Relaxed structures: I4/mmm In(101) on Pm-3m LaSn3(111)

4 cells of In(101) on 1 of LaSn3(111), with [010] along [10-1]; the film is strained by +2.2% and +1.6% in the plane and −3.2% along its normal. The learned potential PET-MAD placed the film on the substrate, for up to three pairs of terminations. DFT then relaxed up to 6 Å on each side of the interface, with the rest of the substrate held and the rest of the film rigid, and the same atoms of each slab alone.

The interface (In20La5Sn15), relaxed in r2SCAN+rVV10:
40
Lattice="6.7616 0 0 -3.3808 5.8557 0 0 0 38.4" pbc="T T F"
Sn 1.843 1.067 7.201
Sn 4.906 1.071 7.209
Sn 3.379 3.719 7.21
La -0.003 3.905 7.385
Sn 3.375 0.086 9.927
Sn 1.748 2.891 9.935
Sn 5 2.891 9.929
La 6.753 0 10.018
Sn 0 1.952 12.686
La 3.381 1.952 12.686
Sn -1.69 4.88 12.686
Sn 1.69 4.88 12.686
Sn 1.716 1 15.417
Sn 5.031 0.998 15.441
La -0.003 3.906 15.398
Sn 3.372 3.867 15.418
La -3.362 5.843 18.019
Sn 3.403 0.069 18.269
Sn 1.811 2.856 18.254
Sn 5.017 2.869 18.264
In 4.977 1.022 20.938
In -0.25 4.03 20.894
In 1.567 1.085 20.97
In 3.207 3.953 20.971
In 3.276 2.007 23.533
In -0.117 2.036 23.552
In -1.821 4.945 23.562
In 1.543 4.927 23.551
In 3.266 0.053 26.167
In 6.646 0.053 26.167
In 1.575 2.981 26.167
In 4.956 2.981 26.167
In 1.582 1.048 28.713
In 4.963 1.048 28.713
In -0.108 3.976 28.713
In 3.273 3.976 28.713
In -0.11 2.047 31.36
In 3.271 2.047 31.36
In -1.8 4.974 31.36
In 1.58 4.974 31.36

The strained slab of I4/mmm In(101) alone (In20), relaxed in r2SCAN+rVV10:
20
Lattice="6.7616 0 0 -3.3808 5.8557 0 0 0 24" pbc="T T F"
In 1.577 1.012 6.814
In 4.959 1.007 6.815
In -0.114 3.938 6.815
In 3.268 3.937 6.815
In -0.113 1.973 9.429
In 3.268 1.978 9.428
In -1.8 4.904 9.428
In 1.578 4.903 9.429
In 3.262 0.032 11.994
In 6.642 0.032 11.994
In 1.571 2.96 11.994
In 4.952 2.96 11.994
In 1.578 1.027 14.54
In 4.959 1.027 14.54
In -0.112 3.955 14.54
In 3.269 3.955 14.54
In -0.114 2.026 17.187
In 3.267 2.026 17.187
In -1.805 4.954 17.187
In 1.576 4.954 17.187
